Relaxed structures: Fm-3m GeTe(110) on Fddd Sc2Te3(001)

2 cells of GeTe(110) on 1 of Sc2Te3(001), with [1-12] along [110]; the film is strained by −1.7% and −1.7% in the plane and +1.1% along its normal. The learned potential PET-MAD placed the film on the substrate, for up to three pairs of terminations. DFT then relaxed up to 6 Å on each side of the interface, with the rest of the substrate held and the rest of the film rigid, and the same atoms of each slab alone.

The interface (22 Ge, 16 Sc and 46 Te atoms), relaxed in r2SCAN+rVV10:
84
Lattice="7.1562 0 0 2.3884 6.7459 0 0 0 60.48" pbc="T T F"
Te 2.53 1.778 7.2
Te 7.02 4.969 7.196
Sc 4.773 3.379 7.745
Sc 3.577 0.004 9.243
Sc 8.35 3.374 9.243
Te 6.024 1.582 9.45
Te 3.517 5.167 9.451
Te 2.397 1.708 11.367
Sc 4.773 3.376 11.437
Te 7.152 5.039 11.367
Te 5.963 1.687 13.444
Te 3.581 5.059 13.444
Sc 1.194 3.373 13.473
Sc 0 0 15.511
Te 2.404 1.661 15.502
Sc 4.772 3.373 15.492
Te 7.141 5.085 15.502
Sc 1.194 3.373 17.531
Te 5.965 1.685 17.559
Te 3.58 5.061 17.559
Te 2.386 1.688 19.626
Te 7.159 5.058 19.626
Sc 0 0 19.654
Sc 3.578 0 21.692
Te 5.947 1.712 21.683
Sc 1.194 3.373 21.673
Te 3.598 5.034 21.683
Sc 0 0 23.712
Te 2.387 1.686 23.74
Te 7.158 5.06 23.74
Te 5.96 1.684 25.79
Te 3.582 5.054 25.786
Sc 5.965 6.743 25.815
Te 2.368 1.717 27.829
Sc 4.766 3.369 27.826
Te 7.17 5.018 27.827
Sc 2.385 6.737 27.821
Sc 3.594 0.008 29.828
Te 5.963 1.688 29.898
Te 3.604 5.066 29.903
Te 2.381 1.658 31.991
Te 7.135 5.061 31.993
Ge 4.644 3.271 32.159
Ge 9.412 6.651 32.171
Ge 5.882 6.683 33.914
Te 3.561 5.042 34.139
Te 5.944 1.669 34.162
Ge 8.259 3.305 34.18
Te 2.355 1.676 36.291
Ge 4.649 3.285 36.345
Te 7.141 5.029 36.291
Ge 9.425 6.652 36.339
Te 5.947 1.671 38.378
Ge 8.333 3.357 38.378
Te 3.563 5.043 38.378
Ge 5.949 6.73 38.378
Te 2.369 1.671 40.503
Ge 4.755 3.357 40.503
Te 7.141 5.043 40.503
Ge 9.527 6.73 40.503
Te 5.947 1.671 42.627
Ge 8.333 3.357 42.627
Te 3.563 5.043 42.627
Ge 5.949 6.73 42.627
Te 2.369 1.671 44.752
Ge 4.755 3.357 44.752
Te 7.141 5.043 44.752
Ge 9.527 6.73 44.752
Te 5.947 1.671 46.876
Ge 8.333 3.357 46.876
Te 3.563 5.043 46.876
Ge 5.949 6.73 46.876
Ge 0.105 0.077 48.841
Ge 4.877 3.45 48.841
Te 2.329 1.642 48.938
Te 7.101 5.015 48.938
Te 5.892 1.632 51.11
Te 3.508 5.005 51.11
Ge 3.591 0.002 51.377
Ge 1.207 3.375 51.377
Ge 0.086 0.059 52.969
Ge 4.859 3.432 52.969
Te 2.3 1.618 53.295
Te 7.072 4.991 53.295

The strained slab of Fm-3m GeTe(110) alone (22 Ge and 22 Te atoms), relaxed in r2SCAN+rVV10:
44
Lattice="7.1562 0 0 2.3884 6.7459 0 0 0 34.56" pbc="T T F"
Te 2.283 1.61 6.617
Te 7.055 4.982 6.618
Ge 0.073 0.049 6.941
Ge 4.846 3.421 6.941
Ge 8.335 3.357 8.513
Ge 5.95 6.731 8.513
Te 5.875 1.62 8.792
Te 3.491 4.993 8.791
Te 2.315 1.633 10.959
Te 7.087 5.006 10.959
Ge 0.095 0.064 11.077
Ge 4.867 3.437 11.077
Te 5.913 1.647 13.032
Ge 8.299 3.333 13.032
Te 3.529 5.02 13.032
Ge 5.915 6.706 13.032
Te 2.335 1.647 15.157
Ge 4.721 3.333 15.157
Te 7.107 5.02 15.157
Ge 9.493 6.706 15.157
Te 5.913 1.647 17.281
Ge 8.299 3.333 17.281
Te 3.529 5.02 17.281
Ge 5.915 6.706 17.281
Te 2.335 1.647 19.406
Ge 4.721 3.333 19.406
Te 7.107 5.02 19.406
Ge 9.493 6.706 19.406
Te 5.913 1.647 21.53
Ge 8.299 3.333 21.53
Te 3.529 5.02 21.53
Ge 5.915 6.706 21.53
Ge 0.071 0.053 23.495
Ge 4.843 3.426 23.495
Te 2.295 1.618 23.592
Te 7.067 4.991 23.592
Te 5.858 1.609 25.764
Te 3.474 4.982 25.764
Ge 8.33 3.351 26.031
Ge 5.946 6.724 26.031
Ge 0.052 0.035 27.623
Ge 4.825 3.408 27.623
Te 2.266 1.595 27.949
Te 7.038 4.968 27.949
